Relaxed surfaces of CaB2C6 (Cmmm)

Miller indices refer to the conventional cell with roughly a = 5.2 Å, b = 9.0 Å, c = 4.4 Å. A slab's termination, or an adsorbate's site, needn't be the most stable one. Unless it was free, the lattice is the bulk crystal's, which may come from another functional.

A (001) slab (12 B, 36 C and 6 Ca atoms), relaxed in r2SCAN+rVV10:
54
Lattice="5.1615 0 0 0 9.0017 0 0 0 28.2857" pbc="T T F"
Ca 2.581 0 7.731
B 0 2.993 9.624
C 1.337 3.779 9.648
C 3.824 3.779 9.648
C 1.337 5.223 9.648
C 3.824 5.223 9.648
B 0 6.009 9.624
C 0 1.459 9.72
C 2.581 3.066 9.698
C 2.581 5.935 9.698
C 0 7.543 9.72
C 1.246 0.733 9.776
C 3.916 0.733 9.776
B 2.581 1.529 9.776
B 2.581 7.473 9.776
C 1.246 8.269 9.776
C 3.916 8.269 9.776
Ca 0 4.501 11.858
Ca 2.581 0 11.968
B 0 2.98 14.108
C 2.581 3.054 14.125
C 1.335 3.771 14.1
C 3.826 3.771 14.1
C 1.335 5.231 14.1
C 3.826 5.231 14.1
C 2.581 5.947 14.125
B 0 6.022 14.108
C 1.246 0.73 14.185
C 3.916 0.73 14.185
C 0 1.447 14.16
B 2.581 1.521 14.178
B 2.581 7.481 14.178
C 0 7.555 14.16
C 1.246 8.272 14.185
C 3.916 8.272 14.185
Ca 0 4.501 16.318
Ca 2.581 0 16.428
B 0 2.972 18.509
C 1.335 3.768 18.51
C 3.827 3.768 18.51
C 1.335 5.233 18.51
C 3.827 5.233 18.51
B 0 6.03 18.509
C 1.243 0.722 18.637
C 3.918 0.722 18.637
C 0 1.435 18.587
C 2.581 3.042 18.566
C 2.581 5.96 18.566
C 0 7.567 18.587
C 1.243 8.28 18.637
C 3.918 8.28 18.637
B 2.581 1.508 18.662
B 2.581 7.493 18.662
Ca 0 4.501 20.555

A (001) slab (6 B, 18 C and 3 Ca atoms), relaxed in r2SCAN+rVV10 with the first 9 atoms held:
27
Lattice="5.1615 0 0 -2.5808 4.5008 0 0 0 26.0747" pbc="T T F"
Ca 2.581 0 11.932
C 1.246 0.73 14.143
C 3.916 0.73 14.143
C 0 1.447 14.143
B 2.581 1.521 14.143
B 0 2.98 14.143
C 2.581 3.054 14.143
C -1.335 3.771 14.143
C 1.335 3.771 14.143
Ca 2.581 0 7.539
C 1.246 0.728 9.701
C 3.915 0.728 9.701
C 0 1.446 9.689
B 2.581 1.522 9.695
B 0 2.979 9.695
C 2.581 3.054 9.689
C -1.335 3.772 9.701
C 1.335 3.772 9.701
Ca 2.581 0 16.374
C 1.24 0.723 18.568
C 3.922 0.723 18.568
C 0 1.435 18.561
B 2.581 1.51 18.61
B 0 2.991 18.61
C 2.581 3.066 18.561
C -1.341 3.778 18.568
C 1.341 3.778 18.568
